Relaxed structures: P-3m1 Ba5Nb4O15(0001) on P63mc ZnO(11-20)

2 cells of Ba5Nb4O15(0001) on 2 of ZnO(11-20), with [11-20] along [1-100]; the film is strained by +3.8% and −3.3% in the plane and +0.2% along its normal. The learned potential PET-MAD placed the film on the substrate, for up to three pairs of terminations. DFT then relaxed up to 6 Å on each side of the interface, with the rest of the substrate held and the rest of the film rigid, and the same atoms of each slab alone.

The interface (20 Ba, 16 Nb, 116 O and 56 Zn atoms), relaxed in r2SCAN+rVV10:
208
Lattice="0 5.5981 0 -10.4037 0 0 0 0 60.48" pbc="T T F"
O -7.161 0.98 7.924
O -1.96 0.98 7.924
O -9.762 4.628 7.926
O -4.56 4.628 7.926
Zn -5.339 0.711 8.17
Zn -0.137 0.711 8.17
Zn -7.939 4.895 8.172
Zn -2.737 4.895 8.172
O -9.773 1.843 9.546
O -4.571 1.843 9.546
Zn -7.803 1.911 9.495
Zn -2.601 1.911 9.495
Zn -5.202 3.692 9.493
Zn 0 3.692 9.493
O -7.171 3.761 9.544
O -1.97 3.761 9.544
O -7.186 0.95 11.142
O -1.984 0.95 11.142
O -9.786 4.651 11.143
O -4.584 4.651 11.143
Zn -5.211 0.916 11.176
Zn -0.009 0.916 11.176
Zn -7.811 4.683 11.177
Zn -2.61 4.683 11.177
O -9.776 1.866 12.765
Zn -7.801 1.866 12.765
O -4.574 1.866 12.765
Zn -2.599 1.866 12.765
Zn -10.402 3.732 12.765
O -7.175 3.732 12.765
Zn -5.2 3.732 12.765
O -1.974 3.732 12.765
Zn -10.402 0.933 14.381
O -7.175 0.933 14.381
Zn -5.2 0.933 14.381
O -1.974 0.933 14.381
O -9.776 4.665 14.381
Zn -7.801 4.665 14.381
O -4.574 4.665 14.381
Zn -2.599 4.665 14.381
O -9.776 1.866 15.997
Zn -7.801 1.866 15.997
O -4.574 1.866 15.997
Zn -2.599 1.866 15.997
Zn -10.402 3.732 15.997
O -7.175 3.732 15.997
Zn -5.2 3.732 15.997
O -1.974 3.732 15.997
Zn -10.402 0.933 17.613
O -7.175 0.933 17.613
Zn -5.2 0.933 17.613
O -1.974 0.933 17.613
O -9.776 4.665 17.613
Zn -7.801 4.665 17.613
O -4.574 4.665 17.613
Zn -2.599 4.665 17.613
O -9.776 1.866 19.229
Zn -7.801 1.866 19.229
O -4.574 1.866 19.229
Zn -2.599 1.866 19.229
Zn -10.402 3.732 19.229
O -7.175 3.732 19.229
Zn -5.2 3.732 19.229
O -1.974 3.732 19.229
Zn -10.402 0.933 20.845
O -7.175 0.933 20.845
Zn -5.2 0.933 20.845
O -1.974 0.933 20.845
O -9.776 4.665 20.845
Zn -7.801 4.665 20.845
O -4.574 4.665 20.845
Zn -2.599 4.665 20.845
O -9.776 1.866 22.461
Zn -7.801 1.866 22.461
O -4.574 1.866 22.461
Zn -2.599 1.866 22.461
Zn -10.402 3.732 22.461
O -7.175 3.732 22.461
Zn -5.2 3.732 22.461
O -1.974 3.732 22.461
O -4.542 4.73 23.986
O -7.187 0.938 24.105
Zn -0.011 0.913 24.052
Zn -5.211 0.969 24.082
O -1.983 0.975 24.124
O -9.775 4.648 24.073
Zn -7.802 4.665 24.086
Zn -2.571 4.692 24.079
Zn -5.215 3.764 25.497
Zn -0.004 3.633 25.62
O -9.766 1.778 25.688
O -4.59 1.924 25.676
O -7.176 3.717 25.699
O -1.962 3.765 25.691
Zn -7.785 1.83 25.778
Zn -2.612 1.898 25.785
O -4.481 4.803 27.053
Zn -0.066 0.726 27.2
Zn -5.204 0.981 27.336
O -9.803 4.482 27.303
O -7.177 0.875 27.408
Zn -7.863 4.634 27.376
Zn -2.532 4.742 27.351
O -2.004 1.048 27.464
Zn -5.406 3.629 28.142
Zn -0.129 3.18 28.585
O -9.773 1.507 28.826
O -4.604 2.063 28.815
O -7.132 3.582 28.83
O -1.843 3.836 28.894
Zn -7.882 1.789 29.064
Zn -2.724 2.13 29.171
Ba -0.381 0.056 30.78
O -2.735 1.38 31.031
O -7.965 1.727 31.103
Ba -5.573 3.026 31.112
O -5.365 0.181 31.336
O -0.171 2.952 31.263
O -3.065 4.208 31.473
O -8.28 4.503 31.461
Nb -3.723 0.173 32.105
Nb -8.959 2.96 32.118
Ba -7.152 0.184 33.392
Ba -1.926 2.945 33.388
O -1.796 0.175 33.555
O -9.676 1.518 33.573
O -4.454 1.634 33.56
O -6.995 2.954 33.577
O -9.779 4.286 33.688
O -4.575 4.438 33.688
Nb -0.178 0.146 34.629
Nb -5.368 2.987 34.655
O -8.832 0.166 35.875
Ba -3.627 0.166 35.877
O -6.229 1.568 35.879
O -1.03 1.567 35.875
Ba -8.829 2.965 35.877
O -3.631 2.965 35.875
O -6.232 4.366 35.875
O -1.027 4.367 35.879
Nb -7.092 0.166 37.117
Nb -1.89 2.965 37.117
O -7.959 1.569 38.133
O -2.754 1.567 38.138
O -7.956 4.366 38.138
O -2.757 4.368 38.133
O -5.452 0.164 38.155
O -0.25 2.963 38.155
Ba -0.162 0.167 38.335
Ba -5.364 2.966 38.335
Nb -3.596 0.167 39.616
Nb -8.798 2.966 39.616
O -9.644 1.563 40.442
O -4.452 1.572 40.436
O -9.654 4.372 40.436
O -4.442 4.362 40.442
O -1.949 0.154 40.459
O -7.151 2.953 40.459
Ba -7.09 0.167 40.932
Ba -1.888 2.966 40.932
Ba -0.164 0.162 42.596
Ba -5.366 2.961 42.596
O -5.307 0.169 43.07
O -8.002 1.558 43.092
O -2.818 1.57 43.086
O -0.105 2.968 43.07
O -8.02 4.369 43.086
O -2.8 4.357 43.092
Nb -3.657 0.162 43.911
Nb -8.859 2.961 43.911
Ba -7.091 0.164 45.193
Ba -1.889 2.963 45.193
O -1.804 0.165 45.368
O -9.702 1.568 45.394
O -4.501 1.563 45.393
O -7.006 2.964 45.368
O -9.703 4.362 45.393
O -4.5 4.367 45.394
Nb -0.161 0.164 46.409
Nb -5.363 2.963 46.409
O -8.832 0.166 47.649
O -1.03 1.567 47.65
O -3.631 2.965 47.649
O -6.232 4.366 47.65
Ba -3.627 0.166 47.651
O -6.229 1.568 47.653
Ba -8.829 2.965 47.651
O -1.027 4.367 47.653
Nb -7.072 0.166 48.888
Nb -1.87 2.965 48.888
O -7.93 1.57 49.915
O -2.724 1.558 49.913
O -7.926 4.357 49.913
O -2.728 4.369 49.915
O -5.481 0.168 49.959
O -0.279 2.967 49.959
Ba -0.063 0.168 50.175
Ba -5.265 2.966 50.175
Nb -3.461 0.168 51.438
Nb -8.663 2.966 51.438
O -4.38 1.546 52.212
O -9.605 1.603 52.212
O -9.582 4.345 52.212
O -4.403 4.402 52.212
O -1.849 0.157 52.31
O -7.051 2.956 52.31
Ba -6.73 0.168 52.539
Ba -1.528 2.967 52.539

The strained slab of P-3m1 Ba5Nb4O15(0001) alone (20 Ba, 16 Nb and 60 O atoms), relaxed in r2SCAN+rVV10:
96
Lattice="0 5.5981 0 -10.4037 0 0 0 0 35.84" pbc="T T F"
Ba -0.336 0.107 7.187
Ba -5.537 2.906 7.187
O -7.889 1.713 7.442
O -0.167 2.795 7.419
O -2.688 4.512 7.442
O -5.369 5.594 7.419
O -3.114 1.692 7.498
O -8.316 4.491 7.497
Nb -3.745 0.157 8.266
Nb -8.947 2.956 8.266
Ba -7.163 0.17 9.523
Ba -1.961 2.969 9.523
O -1.782 0.218 9.727
O -6.984 3.017 9.727
O -9.67 1.522 9.759
O -4.588 1.516 9.798
O -9.79 4.315 9.798
O -4.468 4.321 9.759
Nb -0.177 0.161 10.809
Nb -5.379 2.96 10.809
O -8.832 0.166 12.035
Ba -3.627 0.166 12.038
O -6.229 1.568 12.04
O -1.03 1.567 12.036
Ba -8.829 2.965 12.038
O -3.631 2.965 12.035
O -6.232 4.366 12.036
O -1.027 4.367 12.04
Nb -7.092 0.166 13.278
Nb -1.89 2.965 13.278
O -5.452 0.164 14.316
O -7.959 1.569 14.294
O -2.754 1.567 14.299
O -0.25 2.963 14.316
O -7.956 4.365 14.299
O -2.757 4.368 14.294
Ba -0.162 0.167 14.496
Ba -5.364 2.966 14.496
Nb -3.596 0.167 15.777
Nb -8.798 2.966 15.777
O -1.949 0.154 16.62
O -9.644 1.563 16.603
O -4.452 1.572 16.597
O -7.151 2.953 16.62
O -9.654 4.371 16.597
O -4.442 4.362 16.603
Ba -7.09 0.167 17.093
Ba -1.888 2.966 17.093
Ba -0.164 0.162 18.757
Ba -5.366 2.961 18.757
O -5.307 0.169 19.231
O -2.818 1.569 19.247
O -0.105 2.968 19.231
O -8.02 4.369 19.247
O -8.002 1.558 19.252
O -2.8 4.357 19.252
Nb -3.657 0.162 20.072
Nb -8.859 2.961 20.072
Ba -7.091 0.164 21.354
Ba -1.889 2.963 21.354
O -1.804 0.165 21.529
O -7.006 2.964 21.529
O -9.702 1.568 21.555
O -4.501 1.563 21.554
O -9.703 4.362 21.554
O -4.5 4.367 21.555
Nb -0.161 0.164 22.57
Nb -5.363 2.963 22.57
O -8.832 0.166 23.81
Ba -3.627 0.166 23.812
O -6.229 1.568 23.814
O -1.03 1.567 23.811
Ba -8.829 2.965 23.812
O -3.631 2.965 23.81
O -6.232 4.366 23.811
O -1.027 4.367 23.814
Nb -7.072 0.166 25.049
Nb -1.87 2.965 25.049
O -5.481 0.168 26.12
O -7.93 1.57 26.076
O -2.724 1.558 26.074
O -0.279 2.967 26.12
O -7.926 4.357 26.074
O -2.728 4.369 26.076
Ba -0.063 0.167 26.335
Ba -5.265 2.966 26.335
Nb -3.461 0.167 27.599
Nb -8.663 2.966 27.599
O -4.38 1.546 28.373
O -9.605 1.603 28.373
O -9.582 4.345 28.373
O -4.403 4.402 28.373
O -1.849 0.157 28.471
O -7.051 2.956 28.471
Ba -6.73 0.168 28.7
Ba -1.528 2.967 28.7
